Relaxed crystal structures

K2CuAlF6 (Fm-3m), relaxed in r2SCAN:
{"group": "Fm-3m", "cell": {"a": 8.059}, "sites": [["K", "8c", 0.25, 0.25, 0.25], ["Cu", "4a", 0, 0, 0], ["Al", "4b", 0.5, 0.5, 0.5], ["F", "24e", 0.275, 0, 0]]}

K2LiAsF6 (Fm-3m), relaxed in r2SCAN:
{"group": "Fm-3m", "cell": {"a": 8.173}, "sites": [["K", "8c", 0.25, 0.25, 0.25], ["Li", "4a", 0, 0, 0], ["As", "4b", 0.5, 0.5, 0.5], ["F", "24e", 0.2492, 0, 0]]}

K2NaScF6 (I4/m), relaxed in r2SCAN:
{"group": "I4/m", "cell": {"a": 5.92, "c": 8.524}, "sites": [["K", "4d", 0, 0.5, 0.25], ["Na", "2b", 0, 0, 0.5], ["Sc", "2a", 0, 0, 0], ["F", "4e", 0, 0, 0.2363], ["F", "8h", 0.2801, 0.192, 0]]}

K2LiAlF6 (P-3m1), relaxed in r2SCAN:
{"group": "P-3m1", "cell": {"a": 5.623, "c": 4.852}, "sites": [["K", "2d", "1/3", "2/3", 0.7376], ["Li", "1b", 0, 0, 0.5], ["Al", "1a", 0, 0, 0], ["F", "6i", 0.148, 0.852, 0.2247]]}

K2MgGeF6 (Fm-3m), relaxed in r2SCAN:
{"group": "Fm-3m", "cell": {"a": 8.371}, "sites": [["K", "8c", 0.25, 0.25, 0.25], ["Mg", "4a", 0, 0, 0], ["Ge", "4b", 0.5, 0.5, 0.5], ["F", "24e", 0.2364, 0, 0]]}

K2CuAlF6 (I4/mmm), relaxed in r2SCAN:
{"group": "I4/mmm", "cell": {"a": 5.953, "c": 7.576}, "sites": [["K", "4d", 0, 0.5, 0.25], ["Cu", "2a", 0, 0, 0], ["Al", "2b", 0, 0, 0.5], ["F", "4e", 0, 0, 0.2577], ["F", "8h", 0.2864, 0.2864, 0]]}

K2CaMgF6 (Fm-3m), relaxed in r2SCAN:
{"group": "Fm-3m", "cell": {"a": 8.375}, "sites": [["K", "8c", 0.25, 0.25, 0.25], ["Mg", "4a", 0, 0, 0], ["Ca", "4b", 0.5, 0.5, 0.5], ["F", "24e", 0.2362, 0, 0]]}

K2Na(BF4)F2 (I-42m), relaxed in r2SCAN:
{"group": "I-42m", "cell": {"a": 4.985, "c": 12.079}, "sites": [["K", "4d", 0, 0.5, 0.25], ["Na", "2b", 0, 0, 0.5], ["B", "2a", 0, 0, 0], ["F", "4e", 0, 0, 0.3176], ["F", "8i", 0.1635, 0.1635, 0.0658]]}

K2Na(BF4)F2 (I-4m2), relaxed in r2SCAN:
{"group": "I-4m2", "cell": {"a": 4.886, "c": 12.455}, "sites": [["K", "2a", 0, 0, 0], ["K", "2c", 0, 0.5, 0.25], ["Na", "2b", 0, 0, 0.5], ["B", "2d", 0, 0.5, 0.75], ["F", "4f", 0, 0.5, 0.0468], ["F", "8i", 0.266, 0, 0.3147]]}

K2NaGaF6 (Fm-3m), relaxed in PBEsol:
{"group": "Fm-3m", "cell": {"a": 8.256}, "sites": [["K", "8c", 0.25, 0.25, 0.25], ["Na", "4a", 0, 0, 0], ["Ga", "4b", 0.5, 0.5, 0.5], ["F", "24e", 0.2698, 0, 0]]}
